Relaxed structures from a DFT study of an O vacancy holding one H in amorphous In-Ga oxide (In:Ga = 1:1)

They can include metastable forms and reference structures, such as a clean host or a free molecule. Learned potentials proposed many of the starting structures, and made any amorphous part.

A periodic cell (Ga36HIn36O107, charge +1), relaxed in r2SCAN:
180
Lattice="13.3057 0 0 0 13.3057 0 0 0 13.3057" pbc="T T T"
In 10.917 0.049 0.022
O 2.456 2.653 0.029
In 8.727 6.084 0.127
O 12.658 9.057 0.187
O 10.089 7.628 0.308
O 5.287 2.722 0.54
O 2.178 5.733 0.464
In 0.575 1.717 0.59
In 5.965 8.302 0.684
O 7.965 4.14 0.759
O 6.63 6.26 0.788
O 6.002 10.401 0.81
Ga 11.783 4.141 0.866
Ga 9.126 2.784 1.139
In 2.972 7.463 1.061
Ga 2.289 10.968 1.204
O 12.625 5.696 1.311
Ga 7.903 13.282 1.274
O 1.951 9.185 1.421
O 9.532 12.476 1.362
Ga 3.641 2.835 1.451
O 0.461 11.407 1.455
O 12.086 0.672 1.588
O 9.331 9.621 1.724
O 8.074 1.629 2.047
O 13.289 3.209 1.997
O 10.521 3.541 2.022
In 1.155 4.983 2.084
In 13.204 9.468 2.238
O 1.293 0.65 2.307
O 4.596 7.84 2.298
O 6.463 12.956 2.329
O 9.113 6.228 2.415
O 3.446 11.771 2.384
O 4.075 1.345 2.463
Ga 9.814 7.966 2.467
Ga 12.947 12.643 2.526
In 7.088 5.284 2.631
O 11.664 7.954 2.603
Ga 9.756 11.152 2.635
O 2.857 3.92 2.681
In 6.097 1.794 2.797
In 5.526 11.16 2.784
O 5.557 3.875 3.038
Ga 2.874 0.124 3.121
O 11.508 11.324 3.178
O 1.011 6.628 3.441
In 13.094 1.971 3.699
O 6.235 9.338 3.66
O 8.209 3.849 3.75
In 10.087 4.651 3.821
Ga 12.522 6.963 3.872
H 0.362 9.582 3.895
O 8.393 11.307 3.886
Ga 4.062 4.337 4.019
Ga 5.098 7.756 4.088
O 11.976 5.268 4.2
O 9.249 8.467 4.245
O 6.54 6.571 4.264
O 12.891 13.248 4.276
O 3.734 6.116 4.417
Ga 7.796 9.625 4.559
O 6.761 1.479 4.769
O 5.721 12.025 4.809
O 2.7 0.225 4.923
O 11.479 2.766 4.855
O 1.03 3.136 4.899
Ga 2.074 6.614 4.987
Ga 11.618 11.929 5.031
In 7.629 12.922 4.998
Ga 7.611 3.016 5.269
O 10.188 13.139 5.419
O 4 3.233 5.479
O 12.016 7.807 5.458
O 9.101 5.642 5.631
O 1.588 8.304 5.64
Ga 10.405 8.658 5.701
Ga 7.287 5.955 5.813
O 4.492 8.343 5.769
O 10.577 10.467 5.808
Ga 10.584 1.549 5.894
In 12.895 4.296 5.874
In 2.395 2.035 6.094
O 2.936 11.058 6.083
O 6.605 4.258 6.176
Ga 2.984 9.293 6.235
O 9.019 2.491 6.29
O 1.028 5.828 6.287
O 12.878 11.514 6.329
O 7.878 9.796 6.362
In 4.504 12.39 6.374
In 1.395 12.457 6.537
O 0.652 1.106 6.912
In 0.099 7.67 7.037
O 7.962 12.903 7.068
In 4.819 3.988 7.246
O 11.583 5.404 7.2
In 9.345 11.362 7.213
Ga 9.861 5.982 7.258
O 9.694 7.847 7.293
O 3.139 0.262 7.424
O 6.863 6.871 7.375
O 11.204 1.955 7.633
O 3.756 5.736 7.626
In 4.713 7.524 7.838
Ga 7.742 8.727 7.893
O 0.205 3.817 8.006
Ga 12.989 2.011 8.127
O 3.052 3.023 8.107
O 2.903 8.789 8.06
Ga 12.507 10.886 8.07
O 12.29 9.024 8.219
O 5.613 11.959 8.168
In 9.407 2.81 8.322
O 5.913 9.099 8.39
O 1.014 11.24 8.444
In 2.091 4.891 8.64
O 9.03 4.898 8.572
O 10.966 11.759 8.587
Ga 6.957 13.267 8.615
O 5.448 1.19 8.843
O 8.905 10.047 8.815
Ga 12.322 5.305 8.883
O 0.517 6.463 8.894
O 5.942 4.205 9.04
O 7.859 1.731 9.085
In 3.376 1.212 9.25
Ga 2.093 9.987 9.205
In 10.44 8.484 9.325
Ga 5.32 10.574 9.289
In 7.234 5.812 9.39
O 8.17 7.746 9.607
Ga 6.278 2.569 9.71
O 10.982 6.474 9.697
O 13.05 1.309 9.8
O 3.582 10.786 9.978
O 7.829 12.657 10.157
O 12.142 4.17 10.337
O 2.816 6.522 10.252
O 5.659 7.043 10.285
O 9.872 2.813 10.428
In 9.779 11.473 10.379
Ga 1.173 7.251 10.494
O 1.21 9.058 10.582
O 2.229 13.297 10.608
O 1.73 4.034 10.744
In 10.031 4.923 10.803
Ga 6.888 8.392 10.81
O 6.198 10.1 10.841
Ga 0.376 13.17 10.772
O 12.869 11.578 10.865
O 4.115 2.205 10.989
O 10.643 9.56 11.094
In 8.564 1.134 11.233
In 11.667 2.073 11.192
O 10.445 0.052 11.272
O 7.981 5.323 11.427
Ga 4.23 6.59 11.399
Ga 3.245 11.946 11.39
O 6.829 2.51 11.485
Ga 0.191 4.582 11.578
O 0.076 6.424 11.733
Ga 3.144 3.551 11.819
O 4.499 4.837 11.987
O 4.841 12.569 11.986
In 0.296 10.216 12.125
O 12.959 0.657 12.348
O 8.756 11.215 12.271
In 6.681 11.449 12.346
In 5.365 1.2 12.422
O 7.584 8.292 12.52
O 12.755 3.324 12.731
In 6.39 4.297 12.703
O 4.287 7.83 12.738
O 2.189 11.173 12.662
O 10.649 5.152 12.811
O 7.246 0.192 12.863
In 9.427 9.409 12.853
O 9.841 1.874 13.008
In 12.041 7.079 13.25

A periodic cell (Ga36HIn36O107, charge +1), relaxed in HSE06:
180
Lattice="13.3057 0 0 0 13.3057 0 0 0 13.3057" pbc="T T T"
In 10.887 0.07 0.029
O 2.439 2.666 0.047
In 8.722 6.083 0.124
O 12.732 9.036 0.175
O 10.092 7.624 0.269
O 5.267 2.7 0.511
O 2.165 5.782 0.48
In 0.562 1.726 0.594
In 5.964 8.292 0.68
O 7.946 4.15 0.753
O 6.645 6.271 0.797
O 6 10.38 0.837
Ga 11.76 4.144 0.851
Ga 9.101 2.795 1.141
In 2.987 7.481 1.075
Ga 2.298 10.981 1.225
O 12.621 5.685 1.282
Ga 7.881 13.303 1.256
O 9.504 12.485 1.353
O 12.088 0.651 1.549
Ga 3.643 2.832 1.452
O 1.992 9.2 1.464
O 0.476 11.395 1.509
O 9.354 9.626 1.705
O 8.036 1.644 2.033
O 13.282 3.211 2
O 10.498 3.558 2.011
In 1.147 4.989 2.062
In 13.239 9.445 2.225
O 1.283 0.66 2.296
O 4.614 7.831 2.301
O 6.436 12.964 2.294
O 9.102 6.254 2.408
O 3.456 11.791 2.396
O 4.063 1.368 2.5
Ga 9.818 7.984 2.466
Ga 12.925 12.646 2.528
In 7.063 5.288 2.624
O 11.664 7.943 2.575
Ga 9.744 11.163 2.623
O 2.856 3.941 2.66
In 6.083 1.78 2.823
In 5.532 11.18 2.801
O 5.547 3.868 3.033
Ga 2.856 0.136 3.124
O 11.483 11.353 3.189
O 0.989 6.621 3.428
In 13.127 1.984 3.71
O 8.206 3.884 3.748
O 6.217 9.369 3.695
In 10.063 4.709 3.785
Ga 12.51 6.976 3.871
H 0.31 9.507 3.9
O 8.387 11.317 3.883
Ga 4.048 4.341 4.011
Ga 5.103 7.766 4.088
O 11.939 5.292 4.208
O 9.253 8.496 4.238
O 6.531 6.57 4.261
O 12.857 13.283 4.258
O 3.713 6.115 4.423
Ga 7.794 9.641 4.566
O 6.818 1.484 4.758
O 5.747 12.073 4.821
O 2.627 0.238 4.914
O 11.518 2.771 4.859
O 1.032 3.136 4.929
Ga 2.051 6.624 4.968
Ga 11.593 11.963 5.03
In 7.675 12.935 5.018
Ga 7.63 3.036 5.266
O 10.166 13.18 5.388
O 3.989 3.251 5.484
O 11.999 7.823 5.45
O 9.088 5.652 5.637
O 1.584 8.311 5.645
Ga 10.393 8.674 5.709
Ga 7.279 5.954 5.809
O 4.478 8.342 5.762
O 10.572 10.485 5.831
Ga 10.593 1.576 5.878
In 12.882 4.305 5.862
In 2.409 2.032 6.095
O 2.958 11.066 6.077
O 6.59 4.26 6.158
O 0.975 5.856 6.247
Ga 2.975 9.301 6.23
O 9.037 2.521 6.29
O 12.871 11.568 6.321
O 7.885 9.77 6.372
In 4.548 12.348 6.408
In 1.416 12.461 6.531
O 0.713 1.101 6.966
In 0.083 7.669 7.018
O 7.975 12.867 7.076
In 4.81 4.017 7.236
O 11.57 5.374 7.206
In 9.337 11.326 7.249
Ga 9.857 5.975 7.262
O 9.7 7.839 7.296
O 3.204 0.267 7.4
O 6.846 6.861 7.373
O 11.22 1.961 7.62
O 3.745 5.738 7.661
In 4.708 7.526 7.802
Ga 7.737 8.706 7.906
O 0.225 3.825 8.005
Ga 12.505 10.882 8.036
Ga 13.003 2.021 8.123
O 3.083 3.022 8.122
O 2.929 8.805 8.051
O 12.287 9.019 8.197
O 5.642 11.927 8.187
In 9.435 2.813 8.32
O 5.909 9.072 8.416
O 1.018 11.204 8.4
O 9.026 4.889 8.575
O 10.962 11.719 8.601
Ga 6.986 13.246 8.625
In 2.102 4.868 8.687
O 8.9 10.016 8.827
O 5.481 1.138 8.92
Ga 12.329 5.308 8.877
O 0.527 6.456 8.886
O 5.961 4.188 9.013
O 7.887 1.734 9.058
In 3.405 1.202 9.237
Ga 2.098 9.982 9.199
In 10.445 8.479 9.324
Ga 5.317 10.55 9.309
In 7.229 5.802 9.397
O 8.155 7.726 9.607
Ga 6.322 2.562 9.683
O 10.974 6.468 9.688
O 13.041 1.302 9.789
O 3.579 10.778 9.987
O 7.903 12.668 10.133
O 12.142 4.173 10.327
O 2.807 6.505 10.281
O 5.667 7.016 10.318
O 9.893 2.803 10.428
In 9.779 11.464 10.394
Ga 1.167 7.24 10.493
O 1.219 9.047 10.571
O 2.246 13.283 10.579
O 1.727 4.036 10.767
In 10.032 4.918 10.8
Ga 6.879 8.379 10.812
Ga 0.396 13.188 10.778
O 6.199 10.092 10.856
O 12.926 11.583 10.88
O 4.086 2.178 11.004
O 10.624 9.557 11.088
In 8.578 1.127 11.229
In 11.683 2.066 11.181
O 10.454 0.04 11.299
O 7.983 5.306 11.424
Ga 4.229 6.573 11.415
Ga 3.246 11.943 11.396
O 6.833 2.498 11.465
Ga 0.175 4.584 11.577
O 0.056 6.422 11.725
Ga 3.143 3.531 11.83
O 4.5 4.819 11.999
O 4.838 12.553 12.008
In 0.334 10.209 12.115
O 12.98 0.693 12.333
O 8.724 11.188 12.262
In 5.372 1.188 12.392
In 6.659 11.418 12.388
O 7.573 8.288 12.521
O 12.734 3.331 12.727
In 6.392 4.27 12.688
O 2.199 11.175 12.682
O 7.237 0.174 12.838
O 10.623 5.142 12.804
O 4.291 7.817 12.75
In 9.407 9.396 12.838
O 9.795 1.866 13.016
In 12.045 7.088 13.255
